Relaxed structures: FrAt

In FrAt, a fraction x of the Fr atoms was replaced by Cs. Every composition used one cell of 8 atoms with 4 of these sites, and the atoms and the lattice relaxed.

FrAt (Pm-3m), relaxed in optB88-vdW (VASP):
{"group": "Pm-3m", "cell": {"a": 4.727}, "sites": [["At", "1b", 0.5, 0.5, 0.5], ["Fr", "1a", 0, 0, 0]]}

FrAt (Pm-3m), relaxed in r2SCAN+D3(BJ)-ATM (our DFT code):
{"group": "Pm-3m", "cell": {"a": 4.751}, "sites": [["At", "1b", 0.5, 0.5, 0.5], ["Fr", "1a", 0, 0, 0]]}

FrAt (Pm-3m), relaxed in SCAN+rVV10 (VASP):
{"group": "Pm-3m", "cell": {"a": 4.707}, "sites": [["At", "1b", 0.5, 0.5, 0.5], ["Fr", "1a", 0, 0, 0]]}

FrAt (Pm-3m), relaxed in r2SCANh (VASP):
{"group": "Pm-3m", "cell": {"a": 4.779}, "sites": [["At", "1b", 0.5, 0.5, 0.5], ["Fr", "1a", 0, 0, 0]]}

Fr3CsAt4 (Im-3m), relaxed in PBEsol (our DFT code):
{"group": "Im-3m", "cell": {"a": 9.321}, "sites": [["At", "8c", 0.25, 0.25, 0.25], ["Cs", "2a", 0, 0, 0], ["Fr", "6b", 0, 0, 0.5]]}

Fr3CsAt4 (Im-3m), relaxed in r2SCAN+D3(BJ)-ATM (our DFT code):
{"group": "Im-3m", "cell": {"a": 9.468}, "sites": [["At", "8c", 0.25, 0.25, 0.25], ["Cs", "2a", 0, 0, 0], ["Fr", "6b", 0, 0, 0.5]]}

Fr3CsAt4 (Im-3m), relaxed in SCAN+rVV10 (VASP):
{"group": "Im-3m", "cell": {"a": 9.388}, "sites": [["At", "8c", 0.25, 0.25, 0.25], ["Cs", "2a", 0, 0, 0], ["Fr", "6b", 0, 0, 0.5]]}

Fr3CsAt4 (Im-3m), relaxed in r2SCANh (VASP):
{"group": "Im-3m", "cell": {"a": 9.527}, "sites": [["At", "8c", 0.25, 0.25, 0.25], ["Cs", "2a", 0, 0, 0], ["Fr", "6b", 0, 0, 0.5]]}

Fr3CsAt4 (Im-3m), relaxed in HSE06 (VASP):
{"group": "Im-3m", "cell": {"a": 9.58}, "sites": [["At", "8c", 0.25, 0.25, 0.25], ["Cs", "2a", 0, 0, 0], ["Fr", "6b", 0, 0, 0.5]]}

FrCsAt2 (P4/mmm), relaxed in PBEsol (our DFT code):
{"group": "P4/mmm", "cell": {"a": 6.569, "c": 4.645}, "sites": [["At", "2e", 0, 0.5, 0.5], ["Cs", "1a", 0, 0, 0], ["Fr", "1c", 0.5, 0.5, 0]]}

FrCsAt2 (P4/mmm), relaxed in optB88-vdW (VASP):
{"group": "P4/mmm", "cell": {"a": 6.638, "c": 4.694}, "sites": [["At", "2e", 0, 0.5, 0.5], ["Cs", "1a", 0, 0, 0], ["Fr", "1c", 0.5, 0.5, 0]]}

FrCsAt2 (P4/mmm), relaxed in r2SCAN+D3(BJ)-ATM (our DFT code):
{"group": "P4/mmm", "cell": {"a": 6.67, "c": 4.717}, "sites": [["At", "2e", 0, 0.5, 0.5], ["Cs", "1a", 0, 0, 0], ["Fr", "1c", 0.5, 0.5, 0]]}

FrCsAt2 (P4/mmm), relaxed in SCAN+rVV10 (VASP):
{"group": "P4/mmm", "cell": {"a": 6.62, "c": 4.681}, "sites": [["At", "2e", 0, 0.5, 0.5], ["Cs", "1a", 0, 0, 0], ["Fr", "1c", 0.5, 0.5, 0]]}

FrCsAt2 (P4/mmm), relaxed in r2SCANh (VASP):
{"group": "P4/mmm", "cell": {"a": 6.714, "c": 4.748}, "sites": [["At", "2e", 0, 0.5, 0.5], ["Cs", "1a", 0, 0, 0], ["Fr", "1c", 0.5, 0.5, 0]]}

FrCsAt2 (P4/mmm), relaxed in HSE06 (VASP):
{"group": "P4/mmm", "cell": {"a": 6.752, "c": 4.774}, "sites": [["At", "2e", 0, 0.5, 0.5], ["Cs", "1a", 0, 0, 0], ["Fr", "1c", 0.5, 0.5, 0]]}

FrCs3At4 (Im-3m), relaxed in PBEsol (our DFT code):
{"group": "Im-3m", "cell": {"a": 9.257}, "sites": [["At", "8c", 0.25, 0.25, 0.25], ["Cs", "6b", 0, 0, 0.5], ["Fr", "2a", 0, 0, 0]]}

FrCs3At4 (Im-3m), relaxed in r2SCAN+D3(BJ)-ATM (our DFT code):
{"group": "Im-3m", "cell": {"a": 9.397}, "sites": [["At", "8c", 0.25, 0.25, 0.25], ["Cs", "6b", 0, 0, 0.5], ["Fr", "2a", 0, 0, 0]]}

FrCs3At4 (Im-3m), relaxed in SCAN+rVV10 (VASP):
{"group": "Im-3m", "cell": {"a": 9.333}, "sites": [["At", "8c", 0.25, 0.25, 0.25], ["Cs", "6b", 0, 0, 0.5], ["Fr", "2a", 0, 0, 0]]}

FrCs3At4 (Im-3m), relaxed in r2SCANh (VASP):
{"group": "Im-3m", "cell": {"a": 9.462}, "sites": [["At", "8c", 0.25, 0.25, 0.25], ["Cs", "6b", 0, 0, 0.5], ["Fr", "2a", 0, 0, 0]]}

FrCs3At4 (Im-3m), relaxed in HSE06 (VASP):
{"group": "Im-3m", "cell": {"a": 9.516}, "sites": [["At", "8c", 0.25, 0.25, 0.25], ["Cs", "6b", 0, 0, 0.5], ["Fr", "2a", 0, 0, 0]]}

CsAt (Pm-3m), relaxed in r2SCAN (our DFT code):
{"group": "Pm-3m", "cell": {"a": 4.721}, "sites": [["At", "1b", 0.5, 0.5, 0.5], ["Cs", "1a", 0, 0, 0]]}

CsAt (Pm-3m), relaxed in PBEsol (our DFT code):
{"group": "Pm-3m", "cell": {"a": 4.611}, "sites": [["At", "1b", 0.5, 0.5, 0.5], ["Cs", "1a", 0, 0, 0]]}

CsAt (Pm-3m), relaxed in r2SCAN+D3(BJ)-ATM (our DFT code):
{"group": "Pm-3m", "cell": {"a": 4.679}, "sites": [["At", "1b", 0.5, 0.5, 0.5], ["Cs", "1a", 0, 0, 0]]}

CsAt (Pm-3m), relaxed in SCAN+rVV10 (VASP):
{"group": "Pm-3m", "cell": {"a": 4.651}, "sites": [["At", "1b", 0.5, 0.5, 0.5], ["Cs", "1a", 0, 0, 0]]}

CsAt (Pm-3m), relaxed in r2SCANh (VASP):
{"group": "Pm-3m", "cell": {"a": 4.713}, "sites": [["At", "1b", 0.5, 0.5, 0.5], ["Cs", "1a", 0, 0, 0]]}

CsAt (Pm-3m), relaxed in HSE06 (VASP):
{"group": "Pm-3m", "cell": {"a": 4.741}, "sites": [["At", "1b", 0.5, 0.5, 0.5], ["Cs", "1a", 0, 0, 0]]}
